Relaxed structures: I4/m Ti5Se4(110) on Cmcm Al2TiO5(011)

2 cells of Ti5Se4(110) on 1 of Al2TiO5(011), with [001] along [100]; the film is strained by +3.0% and −1.8% in the plane and −0.1% along its normal. The learned potential PET-MAD placed the film on the substrate, for up to three pairs of terminations. DFT then relaxed up to 6 Å on each side of the interface, with the rest of the substrate held and the rest of the film rigid, and the same atoms of each slab alone.

The interface (24 Al, 60 O, 16 Se and 32 Ti atoms), relaxed in r2SCAN+rVV10:
132
Lattice="3.5901 0 0 0 13.4145 0 0 0 46.08" pbc="T T F"
O 1.794 4.045 6.566
O 3.587 6.418 6.909
Ti 3.589 4.654 7.067
Al 1.795 2.239 7.296
O 0 2.455 7.314
O 1.794 0.435 7.482
Al 3.589 7.832 7.983
O 3.589 9.707 8.034
O 1.793 8.042 8.261
Al 1.794 9.977 8.582
O 3.589 4.511 8.851
Ti 1.794 0.113 9.194
O 1.795 2.381 9.15
O 1.794 11.673 9.257
Al 3.59 2.61 9.388
O 0 0.663 9.828
O 0 7.181 9.84
Ti 1.796 7.689 10.379
O 1.794 9.512 10.376
Al 0 5.22 10.513
O 1.795 5.596 10.732
O 0 3.41 11.006
Al 1.795 11.203 11.144
O 1.794 13.104 11.482
O 3.59 11.371 11.555
Al 3.589 13.339 11.884
O 1.795 7.673 12.173
O 0 5.478 12.444
Al 1.795 5.852 12.69
O 0 1.543 12.77
Ti 0 3.376 12.82
O 1.795 10.405 13.152
O 1.795 3.897 13.359
Ti 0 10.926 13.691
O 0 12.759 13.741
Al 1.795 8.45 13.821
O 0 8.825 14.066
O 1.795 6.629 14.338
Al 0 0.966 14.572
O 0 2.931 14.908
O 1.795 1.199 14.955
Al 1.795 3.164 15.29
O 0 10.915 15.525
O 1.795 8.72 15.796
Al 0 9.095 16.042
O 1.795 4.785 16.122
Ti 1.795 6.619 16.171
O 0 0.233 16.504
O 0 7.14 16.71
Ti 1.795 0.754 17.043
O 1.795 2.587 17.093
Al 0 11.693 17.173
O 1.795 12.067 17.418
O 0 9.872 17.69
Al 1.795 4.209 17.924
O 0 4.442 18.307
O 1.795 6.174 18.26
Al 0 6.407 18.642
O 1.795 0.744 18.877
O 0 11.963 19.148
Al 1.795 12.337 19.393
O 0 8.028 19.474
Ti 0 9.861 19.523
O 1.795 3.476 19.856
O 1.795 10.383 20.062
Ti 0 3.997 20.395
O 0 5.83 20.445
Al 1.795 1.521 20.524
O 0 1.895 20.77
O 1.795 13.095 21.021
Al 0 7.474 21.315
O 0 9.406 21.679
O 1.795 7.685 21.786
Al 1.795 9.599 22.09
O 0 3.936 22.26
O 1.795 1.753 22.458
Al 0 2.123 22.67
Ti 1.795 13.086 22.821
O 1.795 11.243 22.863
O 0 0.119 23.352
O 0 6.838 23.439
Al 0 4.955 23.701
O 1.795 5.144 23.939
Ti 1.796 7.312 24.09
O 1.795 9.127 24.06
O 0 2.508 24.393
Al 1.795 10.849 24.67
O 1.795 12.786 24.949
O 0 11.092 25.183
Al 0 12.952 25.235
O 0 4.821 25.556
Al 1.795 5.046 25.835
O 1.796 6.905 25.961
Ti 0 2.675 26.097
O 1.795 3.291 26.423
O 0.001 0.824 26.507
Ti 1.797 7.058 28.042
Se 1.797 11.887 28.309
Se 0.001 5.212 28.377
Ti 0.002 0.351 28.487
Se 0.002 8.752 28.894
Se 1.797 2.103 29.177
Ti 0.002 11.058 30.059
Ti 1.797 4.475 30.211
Ti 0.002 6.62 30.504
Ti 1.797 13.286 30.576
Ti 1.797 8.707 30.825
Ti 0.002 2.074 31.029
Se 1.797 11.034 31.954
Se 0.002 4.41 32.072
Ti 1.797 6.186 32.735
Se 0.002 8.048 32.736
Ti 0.002 12.835 32.685
Se 1.797 1.315 32.803
Se 1.796 5.198 35.093
Se 0.001 11.906 35.093
Ti 1.797 0.361 35.162
Ti 0.002 7.068 35.162
Se 0.001 2.168 35.876
Se 1.796 8.875 35.876
Ti 0.002 4.516 36.913
Ti 1.797 11.223 36.913
Ti 1.796 6.652 37.3
Ti 0.001 13.359 37.3
Ti 1.798 2.115 37.785
Ti 0.003 8.822 37.785
Se 1.797 4.435 38.823
Se 0.002 11.142 38.823
Ti 0.001 6.243 39.265
Ti 1.796 12.95 39.265
Se 0.002 1.368 39.567
Se 1.797 8.075 39.567

The strained slab of I4/m Ti5Se4(110) alone (16 Se and 20 Ti atoms), relaxed in r2SCAN+rVV10:
36
Lattice="3.5901 0 0 0 13.4145 0 0 0 25.6" pbc="T T F"
Se 0.004 5.138 7.17
Se 1.799 11.845 7.171
Ti 0.004 0.258 7.461
Ti 1.799 6.965 7.46
Se 1.799 2.058 7.897
Se 0.004 8.765 7.896
Ti 1.799 4.368 8.952
Ti 0.004 11.074 8.953
Ti 0.004 6.572 9.427
Ti 1.799 13.279 9.428
Ti 0.004 2.019 9.804
Ti 1.799 8.726 9.803
Se 0.004 4.342 10.851
Se 1.799 11.049 10.851
Se 1.799 1.304 11.647
Ti 1.799 6.128 11.579
Se 0.004 8.011 11.647
Ti 0.004 12.835 11.578
Se 1.798 5.136 13.946
Se 0.003 11.843 13.946
Ti 1.799 0.298 14.016
Ti 0.004 7.005 14.016
Se 0.004 2.105 14.729
Se 1.799 8.812 14.729
Ti 0.004 4.453 15.767
Ti 1.799 11.16 15.767
Ti 1.799 6.589 16.153
Ti 0.004 13.297 16.153
Ti 1.8 2.052 16.638
Ti 0.005 8.759 16.638
Se 1.799 4.372 17.676
Se 0.004 11.08 17.676
Ti 0.003 6.18 18.118
Ti 1.799 12.887 18.118
Se 0.004 1.305 18.42
Se 1.799 8.012 18.42
